Relaxed structures: Fm-3m Pd(111) on Ima2 Ca2Ga2O5(010)

12 cells of Pd(111) on 1 of Ca2Ga2O5(010), with [10-1] along [001]; the film is strained by +1.8% and −3.0% in the plane and +0.8% along its normal. The learned potential PET-MAD placed the film on the substrate, for up to three pairs of terminations. DFT then relaxed up to 6 Å on each side of the interface, with the rest of the substrate held and the rest of the film rigid, and the same atoms of each slab alone.

The interface (Ca28Ga28O70Pd72), relaxed in r2SCAN+rVV10:
198
Lattice="5.3456 0 0 0 14.5744 0 0 0 46.08" pbc="T T F"
O 1.135 7.356 7.128
O 1.134 14.507 7.129
O 0.627 10.93 7.53
O 3.067 2.041 7.758
O 3.063 5.251 7.755
Ga 2.344 10.927 7.946
Ca 5.335 1.585 8.061
Ca 5.335 5.705 8.053
Ga 2.546 0.203 8.239
Ga 2.546 7.092 8.24
Ca 5.325 8.951 8.252
Ca 5.324 12.91 8.251
O 3.025 9.343 8.45
Ga 2.588 3.647 8.491
O 3.023 12.51 8.451
O 0.711 3.646 8.837
O 4.104 0.163 9.447
O 4.104 7.12 9.45
O 1.469 0.322 9.764
O 1.469 6.966 9.764
O 3.329 3.645 10.227
Ga 5.196 3.645 10.549
O 0.266 9.338 10.555
O 0.263 12.525 10.555
Ca 2.705 8.831 10.762
Ca 2.707 13.031 10.759
Ga 0.074 7.301 10.97
Ga 0.074 14.561 10.972
Ca 2.735 1.608 11.155
Ca 2.733 5.681 11.155
Ga 5.187 10.931 11.345
O 0.163 2.063 11.373
O 0.165 5.223 11.376
O 3.307 10.931 11.644
O 4.075 7.5 12.334
O 4.075 14.361 12.334
O 1.402 7.5 12.387
O 1.402 14.361 12.387
O 0.63 10.931 13.066
O 2.922 2.052 13.36
O 2.922 5.235 13.36
Ga 2.505 10.931 13.364
Ca 0.016 1.56 13.605
Ca 0.016 5.727 13.605
Ga 2.751 0 13.753
Ga 2.751 7.287 13.753
Ca 0.016 8.848 13.901
Ca 0.016 13.014 13.901
Ga 2.505 3.644 14.142
O 2.922 9.339 14.146
O 2.922 12.522 14.146
O 0.63 3.644 14.44
O 1.402 0.213 15.119
O 1.402 7.074 15.119
O 4.075 0.213 15.172
O 4.075 7.074 15.172
O 3.303 3.644 15.851
Ga 5.178 3.644 16.149
O 0.249 9.339 16.145
O 0.249 12.522 16.145
Ca 2.688 8.848 16.39
Ca 2.688 13.014 16.39
Ga 0.078 0 16.538
Ga 0.078 7.287 16.538
Ca 2.688 1.56 16.686
Ca 2.688 5.727 16.686
O 0.249 2.052 16.932
O 0.249 5.235 16.932
Ga 5.178 10.931 16.927
O 3.303 10.931 17.225
O 4.075 7.5 17.904
O 4.075 14.361 17.904
O 1.402 7.5 17.957
O 1.402 14.361 17.957
O 0.63 10.931 18.636
O 2.922 2.052 18.93
O 2.922 5.235 18.93
Ga 2.505 10.931 18.934
Ca 0.016 1.56 19.175
Ca 0.016 5.727 19.175
Ga 2.751 0 19.323
Ga 2.751 7.287 19.323
Ca 0.016 8.848 19.471
Ca 0.016 13.014 19.471
Ga 2.505 3.644 19.712
O 2.922 9.339 19.717
O 2.922 12.522 19.717
O 0.63 3.644 20.01
O 1.369 0.222 20.633
O 1.371 7.065 20.623
O 4.046 0.21 20.802
O 4.044 7.083 20.796
O 3.306 3.637 21.411
Ga 5.176 3.646 21.703
O 0.208 9.336 21.688
O 0.182 12.518 21.721
Ca 2.748 8.885 21.93
Ca 2.755 12.98 21.961
Ga 0.094 0.029 22.116
Ga 0.1 7.286 22.094
Ca 2.673 5.698 22.24
Ca 2.685 1.575 22.304
O 0.254 2.073 22.502
O 0.256 5.24 22.464
Ga 5.21 10.915 22.507
O 3.355 10.904 22.886
O 1.523 7.547 23.323
O 1.515 14.33 23.336
O 4.19 7.491 23.617
O 4.153 14.437 23.625
O 0.719 10.896 24.186
O 2.966 5.235 24.52
O 2.921 2.07 24.61
Ga 2.564 10.909 24.613
Ca 5.306 5.594 24.71
Ca 5.275 1.765 24.767
Ga 2.688 7.264 24.782
Ga 2.636 14.555 24.865
Ca 5.329 12.949 24.986
Ca 0.038 8.893 25.057
O 2.944 12.582 25.242
O 3.03 9.271 25.34
Ga 2.528 3.671 25.544
O 0.657 3.714 25.585
O 1.048 0.15 25.859
O 1.2 7.127 25.881
Pd 4.559 6.925 27.64
Pd 3.272 9.377 27.604
Pd 3.378 14.236 27.61
Pd 0.599 4.442 27.656
Pd 3.305 4.469 27.712
Pd 1.999 11.814 27.66
Pd 4.661 11.78 27.737
Pd 1.997 2.054 27.757
Pd 4.651 2.059 27.81
Pd 1.911 6.898 27.762
Pd 0.616 9.402 27.815
Pd 0.681 14.222 27.784
Pd 3.255 6.052 29.944
Pd 3.319 1.155 30.018
Pd 1.956 3.601 29.998
Pd 4.621 3.608 30.027
Pd 0.575 5.998 29.951
Pd 1.959 8.465 30.002
Pd 4.622 8.456 29.969
Pd 0.663 10.926 30.007
Pd 3.326 10.867 29.963
Pd 2.027 13.312 29.99
Pd 4.687 13.336 29.967
Pd 0.653 1.181 30.051
Pd 1.951 5.162 32.224
Pd 4.621 5.168 32.239
Pd 0.628 7.577 32.233
Pd 3.304 7.585 32.238
Pd 1.986 10.009 32.248
Pd 4.659 10.007 32.232
Pd 0.655 12.44 32.248
Pd 3.331 12.426 32.237
Pd 1.978 0.283 32.256
Pd 4.647 0.282 32.254
Pd 0.624 2.731 32.273
Pd 3.294 2.723 32.261
Pd 1.973 1.855 34.499
Pd 4.646 1.855 34.499
Pd 0.637 4.284 34.499
Pd 3.309 4.284 34.499
Pd 1.973 6.713 34.499
Pd 4.646 6.713 34.499
Pd 0.637 9.143 34.499
Pd 3.309 9.143 34.499
Pd 1.973 11.572 34.499
Pd 4.646 11.572 34.499
Pd 0.637 14.001 34.499
Pd 3.309 14.001 34.499
Pd 0.638 0.984 36.735
Pd 3.311 0.984 36.735
Pd 1.975 3.413 36.735
Pd 4.648 3.413 36.735
Pd 0.638 5.842 36.735
Pd 3.311 5.842 36.735
Pd 1.975 8.271 36.735
Pd 4.648 8.271 36.735
Pd 0.638 10.7 36.735
Pd 3.311 10.7 36.735
Pd 1.975 13.13 36.735
Pd 4.648 13.13 36.735
Pd 1.98 0.109 39.004
Pd 4.653 0.109 39.004
Pd 0.643 2.538 39.004
Pd 3.316 2.538 39.004
Pd 1.98 4.967 39.004
Pd 4.653 4.967 39.004
Pd 0.643 7.396 39.004
Pd 3.316 7.396 39.004
Pd 1.98 9.825 39.004
Pd 4.653 9.825 39.004
Pd 0.643 12.255 39.004
Pd 3.316 12.255 39.004

The strained slab of Fm-3m Pd(111) alone (Pd72), relaxed in r2SCAN+rVV10:
72
Lattice="5.3456 0 0 0 14.5744 0 0 0 25.6" pbc="T T F"
Pd 1.972 2.065 7.175
Pd 4.645 2.062 7.173
Pd 0.637 4.492 7.174
Pd 3.31 4.495 7.175
Pd 1.965 6.923 7.175
Pd 4.637 6.923 7.173
Pd 0.629 9.351 7.174
Pd 3.302 9.352 7.174
Pd 1.968 11.781 7.176
Pd 4.64 11.779 7.174
Pd 0.636 14.208 7.174
Pd 3.308 14.21 7.173
Pd 0.627 1.186 9.443
Pd 3.3 1.185 9.444
Pd 1.965 3.615 9.443
Pd 4.637 3.613 9.443
Pd 0.626 6.043 9.444
Pd 3.3 6.043 9.444
Pd 1.963 8.473 9.444
Pd 4.637 8.471 9.444
Pd 0.628 10.903 9.445
Pd 3.301 10.902 9.444
Pd 1.966 13.332 9.446
Pd 4.638 13.331 9.443
Pd 1.96 0.314 11.683
Pd 4.632 0.314 11.682
Pd 0.623 2.743 11.682
Pd 3.296 2.743 11.682
Pd 1.961 5.171 11.683
Pd 4.634 5.174 11.684
Pd 0.627 7.601 11.683
Pd 3.3 7.601 11.682
Pd 1.962 10.03 11.683
Pd 4.635 10.03 11.683
Pd 0.625 12.46 11.684
Pd 3.298 12.46 11.684
Pd 1.961 1.876 13.923
Pd 4.634 1.876 13.923
Pd 0.625 4.305 13.923
Pd 3.297 4.305 13.923
Pd 1.961 6.734 13.923
Pd 4.634 6.734 13.923
Pd 0.625 9.163 13.923
Pd 3.297 9.163 13.923
Pd 1.961 11.592 13.923
Pd 4.634 11.592 13.923
Pd 0.625 14.021 13.923
Pd 3.297 14.021 13.923
Pd 0.626 1.004 16.158
Pd 3.299 1.004 16.158
Pd 1.963 3.433 16.158
Pd 4.636 3.433 16.158
Pd 0.626 5.862 16.158
Pd 3.299 5.862 16.158
Pd 1.963 8.292 16.158
Pd 4.636 8.292 16.158
Pd 0.626 10.721 16.158
Pd 3.299 10.721 16.158
Pd 1.963 13.15 16.158
Pd 4.636 13.15 16.158
Pd 1.968 0.13 18.427
Pd 4.641 0.13 18.427
Pd 0.631 2.558 18.427
Pd 3.304 2.558 18.427
Pd 1.968 4.988 18.427
Pd 4.641 4.988 18.427
Pd 0.631 7.417 18.427
Pd 3.304 7.417 18.427
Pd 1.968 9.846 18.427
Pd 4.641 9.846 18.427
Pd 0.631 12.275 18.427
Pd 3.304 12.275 18.427

The interface (Ca28Ga28O70Pd72), relaxed in r2SCAN+rVV10:
198
Lattice="5.3456 0 0 0 14.5744 0 0 0 46.08" pbc="T T F"
O 4.321 14.499 7.098
O 0.966 7.349 7.164
O 0.661 10.903 7.485
O 2.605 2.127 7.712
O 2.974 5.313 7.8
Ca 0.232 1.568 7.951
Ga 2.335 10.752 7.986
Ca 5.219 5.728 8.129
Ga 3.002 0.343 8.239
Ga 2.431 7.142 8.243
Ca 5.245 8.951 8.278
Ca 5.266 12.844 8.28
O 2.944 9.092 8.381
Ga 2.473 3.733 8.559
O 3.184 12.1 8.731
O 0.593 3.687 8.872
O 1.438 0.03 9.218
O 4.076 7.094 9.592
O 4.079 0.369 9.79
O 1.45 6.929 9.812
O 3.296 3.6 10.255
Ga 5.17 3.606 10.589
O 0.281 9.372 10.559
O 0.256 12.562 10.627
Ca 2.694 8.796 10.814
Ca 2.703 12.98 10.753
Ga 0.06 7.274 11.007
Ga 0.077 14.538 11.023
Ca 2.679 1.587 11.202
Ca 2.76 5.681 11.188
O 0.342 2.029 11.361
O 0.127 5.17 11.449
Ga 5.182 10.939 11.383
O 3.311 10.913 11.697
O 1.402 7.5 12.426
O 4.075 7.5 12.374
O 1.402 14.361 12.426
O 4.075 14.361 12.374
O 0.63 10.931 13.106
O 2.922 2.052 13.399
O 2.922 5.235 13.399
Ga 2.505 10.931 13.403
Ca 0.016 1.56 13.645
Ca 0.016 5.727 13.645
Ga 2.751 0 13.793
Ga 2.751 7.287 13.793
Ca 0.016 8.848 13.941
Ca 0.016 13.014 13.941
Ga 2.505 3.644 14.182
O 2.922 9.339 14.186
O 2.922 12.522 14.186
O 0.63 3.644 14.479
O 1.402 0.213 15.159
O 4.075 0.213 15.212
O 1.402 7.074 15.159
O 4.075 7.074 15.212
O 3.303 3.644 15.891
Ga 5.178 3.644 16.189
O 0.249 9.339 16.184
O 0.249 12.522 16.184
Ca 2.688 8.848 16.43
Ca 2.688 13.014 16.43
Ga 0.078 0 16.578
Ga 0.078 7.287 16.578
Ca 2.688 1.56 16.726
Ca 2.688 5.727 16.726
O 0.249 2.052 16.971
O 0.249 5.235 16.971
Ga 5.178 10.931 16.967
O 3.303 10.931 17.265
O 4.075 7.5 17.944
O 4.075 14.361 17.944
O 1.402 7.5 17.997
O 1.402 14.361 17.997
O 0.63 10.931 18.676
O 2.922 2.052 18.969
O 2.922 5.235 18.969
Ga 2.505 10.931 18.974
Ca 0.016 1.56 19.215
Ca 0.016 5.727 19.215
Ga 2.751 0 19.363
Ga 2.751 7.287 19.363
Ca 0.016 8.848 19.511
Ca 0.016 13.014 19.511
Ga 2.505 3.644 19.752
O 2.922 9.339 19.756
O 2.922 12.522 19.756
O 0.63 3.644 20.05
O 1.366 0.222 20.672
O 4.117 7.078 20.706
O 4.04 0.217 20.837
O 1.443 7.092 20.782
O 3.296 3.633 21.453
Ga 5.164 3.635 21.726
O 0.172 12.516 21.738
O 0.283 9.324 21.776
Ca 2.668 8.863 22.002
Ca 2.74 12.977 21.99
Ga 0.082 0.018 22.148
Ga 0.062 7.269 22.133
Ca 2.672 1.571 22.335
Ca 2.7 5.709 22.293
O 0.249 2.075 22.544
O 0.236 5.244 22.45
Ga 5.193 10.92 22.532
O 3.341 10.903 22.908
O 3.99 7.503 23.358
O 1.498 14.325 23.366
O 4.14 14.422 23.649
O 1.355 7.433 23.744
O 0.695 10.943 24.21
O 2.9 5.144 24.524
Ga 2.535 10.94 24.637
O 2.916 2.022 24.661
Ca 0.063 5.529 24.679
Ca 5.267 1.738 24.795
Ga 2.838 7.183 24.935
Ga 2.616 14.546 24.886
Ca 0.008 8.888 25.006
Ca 5.301 12.949 25.037
O 2.931 12.603 25.288
O 2.978 9.319 25.37
Ga 2.535 3.623 25.596
O 0.655 3.663 25.666
O 1.039 0.14 25.896
O 4.45 7.079 25.878
Pd 1.946 6.907 27.548
Pd 3.278 9.352 27.613
Pd 0.658 4.424 27.693
Pd 2.043 11.776 27.686
Pd 3.437 14.209 27.689
Pd 2.067 2.031 27.815
Pd 3.351 4.451 27.751
Pd 4.629 6.894 27.823
Pd 0.639 9.351 27.81
Pd 4.703 11.753 27.787
Pd 0.758 14.196 27.823
Pd 4.713 2.026 27.854
Pd 1.998 5.388 29.96
Pd 4.681 5.362 30.005
Pd 0.651 7.781 30.013
Pd 3.3 7.822 29.982
Pd 4.644 10.208 30.018
Pd 1.987 10.251 30
Pd 0.675 12.653 30.009
Pd 3.344 12.661 30.019
Pd 2.043 0.513 30.076
Pd 4.702 0.495 30.063
Pd 3.357 2.948 30.072
Pd 0.691 2.952 30.075
Pd 3.338 6.258 32.249
Pd 0.675 1.393 32.306
Pd 3.349 1.391 32.312
Pd 2.011 3.84 32.285
Pd 4.683 3.832 32.297
Pd 0.668 6.252 32.265
Pd 1.99 8.68 32.266
Pd 4.66 8.671 32.274
Pd 0.65 11.096 32.281
Pd 3.324 11.097 32.27
Pd 1.998 13.521 32.28
Pd 4.674 13.524 32.279
Pd 2.001 2.256 34.535
Pd 4.674 2.256 34.535
Pd 0.665 4.685 34.535
Pd 3.338 4.685 34.535
Pd 2.001 7.114 34.535
Pd 4.674 7.114 34.535
Pd 0.665 9.543 34.535
Pd 3.338 9.543 34.535
Pd 2.001 11.973 34.535
Pd 4.674 11.973 34.535
Pd 0.665 14.402 34.535
Pd 3.338 14.402 34.535
Pd 2.003 0.698 36.77
Pd 4.676 0.698 36.77
Pd 0.667 3.128 36.77
Pd 3.34 3.128 36.77
Pd 2.003 5.557 36.77
Pd 4.676 5.557 36.77
Pd 0.667 7.986 36.77
Pd 3.34 7.986 36.77
Pd 2.003 10.415 36.77
Pd 4.676 10.415 36.77
Pd 0.667 12.844 36.77
Pd 3.34 12.844 36.77
Pd 0.672 1.573 39.039
Pd 3.345 1.573 39.039
Pd 2.008 4.002 39.039
Pd 4.681 4.002 39.039
Pd 0.672 6.431 39.039
Pd 3.345 6.431 39.039
Pd 2.008 8.861 39.039
Pd 4.681 8.861 39.039
Pd 0.672 11.29 39.039
Pd 3.345 11.29 39.039
Pd 2.008 13.719 39.039
Pd 4.681 13.719 39.039

The interface (Ca28Ga28O70Pd72), relaxed in r2SCAN+rVV10:
198
Lattice="5.3456 0 0 0 14.5744 0 0 0 46.08" pbc="T T F"
O 4.294 7.371 7.116
O 4.292 14.496 7.116
O 0.68 10.931 7.511
O 2.547 2.04 7.789
O 2.545 5.252 7.788
Ca 0.135 1.558 7.993
Ca 0.135 5.734 7.994
Ga 2.343 10.93 8.101
Ga 2.946 0.212 8.292
Ga 2.948 7.081 8.293
Ca 5.263 8.989 8.301
Ca 5.263 12.876 8.298
Ga 2.386 3.646 8.607
O 3.023 9.388 8.658
O 3.023 12.471 8.658
O 0.476 3.645 8.883
O 1.366 0.091 9.368
O 1.368 7.196 9.373
O 4.041 0.398 9.815
O 4.044 6.891 9.815
O 3.253 3.644 10.296
Ga 5.131 3.643 10.609
O 0.219 9.327 10.627
O 0.214 12.536 10.625
Ca 2.695 8.833 10.842
Ca 2.697 13.03 10.84
Ga 0.078 7.297 11.003
Ga 0.078 14.568 11.002
Ca 2.647 1.607 11.2
Ca 2.647 5.682 11.2
O 0.302 2.079 11.409
O 0.3 5.208 11.411
Ga 5.162 10.932 11.4
O 3.288 10.931 11.696
O 1.402 7.5 12.428
O 4.075 7.5 12.375
O 1.402 14.361 12.428
O 4.075 14.361 12.375
O 0.63 10.931 13.107
O 2.922 2.052 13.401
O 2.922 5.235 13.401
Ga 2.505 10.931 13.405
Ca 0.016 1.56 13.646
Ca 0.016 5.727 13.646
Ga 2.751 0 13.794
Ga 2.751 7.287 13.794
Ca 0.016 8.848 13.942
Ca 0.016 13.014 13.942
Ga 2.505 3.644 14.183
O 2.922 9.339 14.188
O 2.922 12.522 14.188
O 0.63 3.644 14.481
O 1.402 0.213 15.16
O 4.075 0.213 15.213
O 1.402 7.074 15.16
O 4.075 7.074 15.213
O 3.303 3.644 15.892
Ga 5.178 3.644 16.19
O 0.249 9.339 16.186
O 0.249 12.522 16.186
Ca 2.688 8.848 16.431
Ca 2.688 13.014 16.431
Ga 0.078 0 16.579
Ga 0.078 7.287 16.579
Ca 2.688 1.56 16.727
Ca 2.688 5.727 16.727
O 0.249 2.052 16.973
O 0.249 5.235 16.973
Ga 5.178 10.931 16.968
O 3.303 10.931 17.266
O 4.075 7.5 17.945
O 4.075 14.361 17.945
O 1.402 7.5 17.998
O 1.402 14.361 17.998
O 0.63 10.931 18.678
O 2.922 2.052 18.971
O 2.922 5.235 18.971
Ga 2.505 10.931 18.975
Ca 0.016 1.56 19.216
Ca 0.016 5.727 19.216
Ga 2.751 0 19.364
Ga 2.751 7.287 19.364
Ca 0.016 8.848 19.512
Ca 0.016 13.014 19.512
Ga 2.505 3.644 19.754
O 2.922 9.339 19.758
O 2.922 12.522 19.758
O 0.63 3.644 20.051
O 4.119 0.22 20.714
O 4.112 7.072 20.7
O 1.448 0.202 20.804
O 1.429 7.098 20.773
O 3.29 3.633 21.451
Ga 5.156 3.638 21.723
O 0.267 9.337 21.761
O 0.259 12.534 21.777
Ca 2.643 8.866 21.996
Ca 2.661 12.974 22.016
Ga 0.06 0.032 22.142
Ga 0.043 7.273 22.131
Ca 2.677 1.592 22.326
Ca 2.677 5.712 22.277
O 0.223 5.244 22.442
O 0.226 2.061 22.517
Ga 5.169 10.927 22.527
O 3.316 10.901 22.876
O 3.955 7.502 23.34
O 3.989 14.384 23.365
O 1.308 7.434 23.722
O 1.285 14.445 23.783
O 0.649 10.929 24.208
O 2.865 5.152 24.494
O 2.88 2.047 24.6
Ga 2.495 10.924 24.62
Ca 0.012 5.534 24.671
Ca 5.344 1.708 24.774
Ga 2.836 0.002 24.878
Ga 2.787 7.184 24.91
Ca 5.306 8.882 25.004
Ca 5.306 12.941 25.05
O 2.904 12.604 25.176
O 2.897 9.284 25.332
Ga 2.502 3.627 25.554
O 0.614 3.65 25.604
O 4.38 7.077 25.869
O 4.294 0.184 26.126
Pd 1.777 6.785 27.527
Pd 0.463 4.323 27.644
Pd 3.046 9.231 27.596
Pd 1.724 11.604 27.659
Pd 4.407 11.595 27.749
Pd 3.054 14.017 27.744
Pd 1.759 1.88 27.76
Pd 4.417 1.932 27.794
Pd 3.134 4.349 27.761
Pd 4.45 6.77 27.805
Pd 0.402 9.212 27.813
Pd 0.42 14.021 27.765
Pd 0.435 5.839 29.922
Pd 1.772 13.168 29.946
Pd 0.434 1.014 30.043
Pd 3.107 1.004 30.045
Pd 1.78 3.439 30.013
Pd 4.456 3.432 29.995
Pd 3.09 5.877 29.998
Pd 1.756 8.272 29.961
Pd 4.415 8.31 30.014
Pd 3.079 10.7 29.978
Pd 0.423 10.751 30.016
Pd 4.435 13.149 30.032
Pd 1.76 5.002 32.248
Pd 4.44 4.991 32.232
Pd 0.424 7.407 32.231
Pd 1.763 9.836 32.242
Pd 3.098 12.266 32.242
Pd 1.771 0.12 32.262
Pd 4.443 0.128 32.275
Pd 0.435 2.567 32.27
Pd 3.108 2.567 32.269
Pd 3.095 7.424 32.254
Pd 4.437 9.849 32.257
Pd 0.439 12.278 32.257
Pd 1.766 1.694 34.507
Pd 4.439 1.694 34.507
Pd 0.43 4.123 34.507
Pd 3.103 4.123 34.507
Pd 1.766 6.552 34.507
Pd 4.439 6.552 34.507
Pd 0.43 8.981 34.507
Pd 3.103 8.981 34.507
Pd 1.766 11.41 34.507
Pd 4.439 11.41 34.507
Pd 0.43 13.839 34.507
Pd 3.103 13.839 34.507
Pd 0.432 0.822 36.743
Pd 3.104 0.822 36.743
Pd 1.768 3.251 36.743
Pd 4.441 3.251 36.743
Pd 0.432 5.681 36.743
Pd 3.104 5.681 36.743
Pd 1.768 8.11 36.743
Pd 4.441 8.11 36.743
Pd 0.432 10.539 36.743
Pd 3.104 10.539 36.743
Pd 1.768 12.968 36.743
Pd 4.441 12.968 36.743
Pd 0.437 2.377 39.012
Pd 3.109 2.377 39.012
Pd 1.773 4.806 39.012
Pd 4.446 4.806 39.012
Pd 0.437 7.235 39.012
Pd 3.109 7.235 39.012
Pd 1.773 9.664 39.012
Pd 4.446 9.664 39.012
Pd 0.437 12.093 39.012
Pd 3.109 12.093 39.012
Pd 1.773 14.522 39.012
Pd 4.446 14.522 39.012
